Relaxed structures from a DFT study of atomic Si adsorbed on Mo/Si-terminated tetragonal MoSi2(110)

They can include metastable forms and reference structures, such as a clean host or a free molecule. Learned potentials proposed many of the starting structures, and made any amorphous part.

A slab (Mo28Si57), relaxed in rev-vdW-DF2 with the first 42 atoms held:
85
Lattice="12.0174 0 0 -6.0044 10.4182 0 0 0 22.5" pbc="T T F"
Si 10.746 0.245 6
Mo 8.155 0.744 6
Si 5.564 1.243 6
Si 3.021 1.733 6
Mo 0.43 2.232 6
Si 9.857 2.732 6
Si 7.314 3.222 6
Mo 4.723 3.721 6
Si 2.132 4.22 6
Si -0.411 4.71 6
Mo -3.002 5.209 6
Si 6.424 5.708 6
Si 3.881 6.198 6
Mo 1.29 6.697 6
Si -1.301 7.197 6
Si -3.844 7.686 6
Mo 5.583 8.186 6
Si 2.992 8.685 6
Si 0.449 9.175 6
Mo -2.142 9.674 6
Si -4.733 10.173 6
Mo 0 0 8.274
Si 9.426 0.499 8.274
Si 6.884 0.989 8.274
Mo 4.293 1.488 8.274
Si 1.702 1.988 8.274
Si -0.841 2.477 8.274
Mo 8.585 2.977 8.274
Si 5.994 3.476 8.274
Si 3.451 3.966 8.274
Mo 0.86 4.465 8.274
Si -1.731 4.964 8.274
Si 7.744 5.454 8.274
Mo 5.153 5.953 8.274
Si 2.562 6.452 8.274
Si 0.019 6.942 8.274
Mo -2.572 7.441 8.274
Si 6.854 7.941 8.274
Si 4.312 8.431 8.274
Mo 1.721 8.93 8.274
Si -0.871 9.429 8.274
Si -3.413 9.919 8.274
Mo 8.155 0.744 10.506
Mo 0.427 2.234 10.543
Mo 4.719 3.72 10.523
Si -0.419 4.723 10.547
Mo 9.009 5.19 10.496
Mo 1.296 6.716 10.496
Si -1.293 7.184 10.547
Mo 5.586 8.186 10.523
Mo -2.14 9.673 10.542
Si 10.752 0.243 10.582
Si 5.558 1.245 10.582
Si 3.015 1.733 10.607
Si 9.859 2.722 10.574
Si 7.306 3.216 10.56
Si 2.134 4.24 10.557
Si 6.423 5.698 10.562
Si 3.883 6.208 10.562
Si -3.846 7.666 10.557
Si 3 8.69 10.561
Si 0.446 9.184 10.574
Si -4.727 10.174 10.607
Mo 8.564 2.947 12.714
Mo 0.831 4.544 12.693
Mo 5.152 5.953 12.713
Mo -2.544 7.362 12.693
Mo 1.741 8.959 12.714
Si 9.432 0.492 12.799
Si 6.877 0.996 12.799
Mo 4.249 1.508 12.786
Si 1.654 2.215 12.848
Si 5.955 3.454 12.824
Si 3.462 4.013 12.833
Si -1.758 4.901 12.793
Si 7.767 5.432 12.799
Si 2.538 6.474 12.799
Si 0.046 7.005 12.793
Si 6.843 7.893 12.833
Si 4.35 8.451 12.824
Si -3.367 9.691 12.847
Mo -5.962 10.397 12.786
Si -0.84 2.511 12.875
Si -0.872 9.395 12.875
Si 2.146 0.744 14.524

A slab (Mo28Si57), relaxed in rev-vdW-DF2 with the first 42 atoms held:
85
Lattice="12.0174 0 0 -6.0044 10.4182 0 0 0 22.5" pbc="T T F"
Si 10.746 0.245 6
Mo 8.155 0.744 6
Si 5.564 1.243 6
Si 3.021 1.733 6
Mo 0.43 2.232 6
Si 9.857 2.732 6
Si 7.314 3.222 6
Mo 4.723 3.721 6
Si 2.132 4.22 6
Si -0.411 4.71 6
Mo -3.002 5.209 6
Si 6.424 5.708 6
Si 3.881 6.198 6
Mo 1.29 6.697 6
Si -1.301 7.197 6
Si -3.844 7.686 6
Mo 5.583 8.186 6
Si 2.992 8.685 6
Si 0.449 9.175 6
Mo -2.142 9.674 6
Si -4.733 10.173 6
Mo 0 0 8.274
Si 9.426 0.499 8.274
Si 6.884 0.989 8.274
Mo 4.293 1.488 8.274
Si 1.702 1.988 8.274
Si -0.841 2.477 8.274
Mo 8.585 2.977 8.274
Si 5.994 3.476 8.274
Si 3.451 3.966 8.274
Mo 0.86 4.465 8.274
Si -1.731 4.964 8.274
Si 7.744 5.454 8.274
Mo 5.153 5.953 8.274
Si 2.562 6.452 8.274
Si 0.019 6.942 8.274
Mo -2.572 7.441 8.274
Si 6.854 7.941 8.274
Si 4.312 8.431 8.274
Mo 1.721 8.93 8.274
Si -0.871 9.429 8.274
Si -3.413 9.919 8.274
Mo 8.155 0.749 10.507
Mo 0.431 2.234 10.507
Mo 4.728 3.718 10.512
Mo 9.015 5.207 10.513
Si 3.891 6.198 10.548
Si -1.31 7.202 10.548
Mo 5.584 8.193 10.512
Mo -2.146 9.682 10.512
Si 10.741 0.249 10.565
Si 5.569 1.241 10.567
Si 3.017 1.74 10.567
Si 9.862 2.733 10.566
Si 7.315 3.22 10.569
Si 2.13 4.22 10.593
Si -0.409 4.711 10.594
Si 6.438 5.707 10.556
Mo 1.291 6.7 10.564
Si -3.857 7.693 10.556
Si 2.99 8.689 10.594
Si 0.452 9.18 10.592
Si -4.733 10.181 10.569
Mo -0.003 0.034 12.716
Mo 4.293 1.494 12.717
Mo 8.589 2.954 12.716
Mo 5.187 5.951 12.695
Mo -2.604 7.455 12.695
Si 9.393 0.486 12.803
Si 6.912 0.971 12.806
Si 1.675 2.016 12.806
Si -0.806 2.502 12.804
Si 5.981 3.482 12.815
Si 3.506 3.969 12.832
Mo 0.867 4.497 12.789
Si -1.782 4.978 12.844
Si 7.783 5.449 12.83
Si 2.688 6.429 12.835
Si -0.106 6.974 12.835
Si 6.817 7.956 12.83
Si 4.364 8.428 12.844
Mo 1.715 8.909 12.788
Si -0.924 9.437 12.832
Si -3.399 9.924 12.815
Si 1.293 6.71 14.658
